Relaxed structures: Cccm SrGa2Te4(010) on Fd-3m Si(111)

1 cell of SrGa2Te4(010) on 6 of Si(111), with [100] along [1-21]; the film is strained by −1.1% and −1.7% in the plane and +1.0% along its normal. The learned potential PET-MAD placed the film on the substrate, for up to three pairs of terminations. DFT then relaxed up to 6 Å on each side of the interface, with the rest of the substrate held and the rest of the film rigid, and the same atoms of each slab alone.

The interface (16 Ga, 6 H, 96 Si, 8 Sr and 32 Te atoms), relaxed in r2SCAN+rVV10:
158
Lattice="0 6.6516 0 -11.5209 0 0 0 0 64" pbc="T T F"
H -11.509 0.006 7.704
H -7.669 0.006 7.704
H -3.829 0.006 7.704
H -9.589 3.332 7.704
H -5.749 3.332 7.704
H -1.909 3.332 7.704
Si -11.512 0.004 9.198
Si -7.672 0.004 9.198
Si -3.832 0.004 9.198
Si -9.592 3.33 9.198
Si -5.752 3.33 9.198
Si -1.911 3.33 9.198
Si -9.593 1.111 9.954
Si -5.753 1.111 9.954
Si -1.913 1.111 9.954
Si -11.513 4.437 9.954
Si -7.673 4.437 9.954
Si -3.833 4.437 9.954
Si -9.591 1.112 12.303
Si -5.751 1.112 12.303
Si -1.911 1.112 12.303
Si -11.512 4.438 12.303
Si -7.671 4.438 12.303
Si -3.831 4.438 12.303
Si -11.511 2.22 13.082
Si -7.671 2.22 13.082
Si -3.831 2.22 13.082
Si -9.591 5.546 13.082
Si -5.751 5.546 13.082
Si -1.911 5.546 13.082
Si -7.681 2.217 15.429
Si -3.84 2.217 15.429
Si 0 2.217 15.429
Si -9.601 5.543 15.429
Si -5.76 5.543 15.429
Si -1.92 5.543 15.429
Si -7.681 0 16.213
Si -3.84 0 16.213
Si 0 0 16.213
Si -9.601 3.326 16.213
Si -5.76 3.326 16.213
Si -1.92 3.326 16.213
Si -7.681 0 18.565
Si -3.84 0 18.565
Si 0 0 18.565
Si -9.601 3.326 18.565
Si -5.76 3.326 18.565
Si -1.92 3.326 18.565
Si -9.601 1.109 19.349
Si -5.76 1.109 19.349
Si -1.92 1.109 19.349
Si -7.681 4.434 19.349
Si -3.84 4.434 19.349
Si 0 4.434 19.349
Si -9.601 1.109 21.701
Si -5.76 1.109 21.701
Si -1.92 1.109 21.701
Si -7.681 4.434 21.701
Si -3.84 4.434 21.701
Si 0 4.434 21.701
Si -7.681 2.217 22.484
Si -3.84 2.217 22.484
Si 0 2.217 22.484
Si -9.601 5.543 22.484
Si -5.76 5.543 22.484
Si -1.92 5.543 22.484
Si -7.681 2.217 24.836
Si -3.84 2.217 24.836
Si 0 2.217 24.836
Si -9.601 5.543 24.836
Si -5.76 5.543 24.836
Si -1.92 5.543 24.836
Si -7.681 0 25.62
Si -3.84 0 25.62
Si 0 0 25.62
Si -9.601 3.326 25.62
Si -5.76 3.326 25.62
Si -1.92 3.326 25.62
Si -7.702 0.003 27.986
Si -3.849 0.014 27.959
Si -9.605 3.308 27.979
Si -5.748 3.339 27.981
Si -1.943 3.321 27.975
Si -0.013 6.651 27.975
Si -5.776 1.118 28.732
Si -7.694 4.428 28.749
Si -0.004 4.424 28.721
Si -9.624 1.092 28.809
Si -1.931 1.103 28.758
Si -3.835 4.475 28.783
Si -5.73 1.099 31.058
Si -1.938 1.253 31.104
Si -0.084 4.315 31.091
Si -7.687 4.465 31.14
Si -3.977 4.505 31.146
Si -9.778 1.223 31.233
Si -9.7 5.572 31.477
Si -1.95 5.615 31.692
Si -7.692 2.189 31.793
Si -3.876 2.325 31.919
Si -5.875 5.59 32.049
Si -0.129 2.256 32.249
Sr -4.058 0.25 33.998
Te -6.927 2.118 34.34
Te -1.001 5.707 34.264
Ga -1.329 3.903 36.205
Te -9.296 5.465 36.223
Ga -7.25 3.892 36.282
Te -10.834 2.259 36.371
Te -3.399 2.314 36.426
Ga -7.366 0.485 36.455
Ga -1.345 0.681 36.518
Te -5.254 5.551 36.638
Te -7.238 2.251 38.371
Te -1.432 5.49 38.353
Sr -10.099 3.863 39.346
Sr -4.338 3.86 39.348
Te -1.467 2.265 40.248
Te -7.211 5.459 40.249
Ga -7.222 0.539 42.214
Ga -1.45 0.529 42.213
Te -9.257 2.208 42.296
Te -5.181 2.193 42.299
Te -10.94 5.514 42.297
Te -3.496 5.535 42.295
Ga -7.214 3.857 42.377
Ga -1.462 3.863 42.377
Te -1.451 2.133 44.34
Te -7.228 5.593 44.34
Sr -10.099 0.537 45.246
Sr -4.338 0.534 45.247
Te -7.211 2.133 46.149
Te -1.467 5.591 46.148
Ga -7.222 3.865 48.114
Ga -1.45 3.855 48.112
Te -10.94 2.189 48.197
Te -3.496 2.209 48.194
Te -9.257 5.534 48.196
Te -5.181 5.519 48.199
Ga -7.214 0.532 48.276
Ga -1.462 0.538 48.276
Te -7.228 2.268 50.239
Te -1.451 5.458 50.24
Sr -10.099 3.863 51.145
Sr -4.338 3.86 51.147
Te -1.462 2.184 52.024
Te -7.209 5.54 52.029
Te -9.167 2.312 53.949
Ga -1.561 0.452 53.992
Ga -7.106 0.615 53.998
Te -11.022 5.408 53.961
Te -3.531 5.437 54.145
Te -5.138 2.289 54.161
Ga -1.552 3.742 54.17
Ga -7.121 3.978 54.171
Te -1.499 2.011 56.169
Te -7.193 5.71 56.172
Sr -10.102 0.548 56.33

The strained slab of Cccm SrGa2Te4(010) alone (16 Ga, 8 Sr and 32 Te atoms), relaxed in r2SCAN+rVV10:
56
Lattice="0 6.6516 0 -11.5209 0 0 0 0 35.84" pbc="T T F"
Sr -4.372 0.569 6.773
Te -7.28 2.058 6.981
Te -1.466 5.725 6.979
Te -10.944 2.313 8.99
Ga -7.331 3.789 8.971
Ga -1.412 3.994 8.971
Te -9.318 5.471 8.994
Ga -7.359 0.499 9.148
Ga -1.382 0.631 9.147
Te -3.443 2.311 9.2
Te -5.297 5.471 9.198
Te -7.262 2.227 11.113
Te -1.48 5.556 11.112
Sr -10.132 3.893 12.021
Sr -4.372 3.89 12.022
Te -1.501 2.295 12.923
Te -7.244 5.489 12.924
Ga -7.256 0.569 14.889
Ga -1.483 0.559 14.887
Te -9.291 2.238 14.971
Te -5.214 2.223 14.974
Te -10.973 5.544 14.972
Te -3.529 5.565 14.969
Ga -7.248 3.887 15.051
Ga -1.496 3.893 15.051
Te -1.485 2.162 17.015
Te -7.261 5.623 17.014
Sr -10.132 0.567 17.921
Sr -4.372 0.564 17.922
Te -7.244 2.163 18.823
Te -1.501 5.621 18.822
Ga -7.256 3.895 20.788
Ga -1.483 3.885 20.787
Te -10.973 2.219 20.871
Te -3.529 2.239 20.869
Te -5.214 5.549 20.873
Te -9.291 5.564 20.87
Ga -7.248 0.561 20.951
Ga -1.496 0.567 20.951
Te -7.261 2.297 22.914
Te -1.485 5.488 22.914
Sr -10.132 3.893 23.82
Sr -4.372 3.89 23.821
Te -1.496 2.213 24.699
Te -7.243 5.57 24.703
Te -9.201 2.342 26.624
Te -11.056 5.438 26.636
Ga -1.594 0.482 26.667
Ga -7.139 0.645 26.673
Te -5.172 2.319 26.836
Ga -1.585 3.772 26.844
Ga -7.154 4.008 26.846
Te -3.565 5.467 26.82
Te -1.532 2.041 28.843
Te -7.226 5.739 28.846
Sr -10.135 0.578 29.004
